Cubic FrCsAgInCl6 from first principles

FrCsAgInCl6 was derived from Fr2AgInCl6 (Fm-3m; itself a constructed crystal) by replacing 50% of the Fr by Cs in an ordered pattern.

Structure relaxed by r2SCAN in our DFT code. Also run on that structure: the hybrid HSE06 (VASP). Relaxed separately: PBEsol (our DFT code).

Computing times, on virtual CPUs of a shared AMD EPYC server
Method | k-points | One run
r2SCAN (our DFT code) | 4×4×4 | 41 s on 1 CPU
PBEsol (our DFT code) | 4×4×4 | 27 s on 1 CPU
r2SCAN+D3(BJ) (our DFT code) | 4×4×4 | 26 s on 1 CPU
HSE06 (VASP) | 2×2×2 | not given
HISS (our DFT code) | 2×2×2 | 63 s on 1 CPU
One run is the wall time to compute the 10-atom cell from scratch, at fixed geometry with those k-points, plus any analysis of its bands, orbitals and charges, which differs between methods.

The crystal is cubic (F-43m). Its primitive cell in JSON:
{"lattice_angstrom": [[0.0, 5.2749, 5.2749], [5.2749, 0.0, 5.2749], [5.2749, 5.2749, 0.0]], "species": ["Cl", "Cl", "Cl", "Cl", "Cl", "Cl", "Ag", "In", "Cs", "Fr"], "fractional": [[0.7409, 0.2591, 0.2591], [0.2591, 0.7409, 0.7409], [0.2591, 0.7409, 0.2591], [0.7409, 0.2591, 0.7409], [0.2591, 0.2591, 0.7409], [0.7409, 0.7409, 0.2591], [0.0, 0.0, 0.0], [0.5, 0.5, 0.5], [0.25, 0.25, 0.25], [0.75, 0.75, 0.75]]}

At 0 K, r2SCAN finds no imaginary vibration at the zone centre.

Band gap (eV): r2SCAN gives 1.62, HSE06 gives 2.46, PBEsol gives 0.80
Formation energy (eV/atom): r2SCAN gives −1.675, PBEsol gives −1.438
Volume per atom (Å³): r2SCAN gives 29.36, PBEsol gives 28.19
Mean static permittivity: r2SCAN gives 8.4

In r2SCAN the gap is direct; the valence edge is mainly Cl p and Ag d; the conduction edge is mainly In s and Ag s. The hybrid HISS in our DFT code disagrees on the band gap, giving 3.10 eV.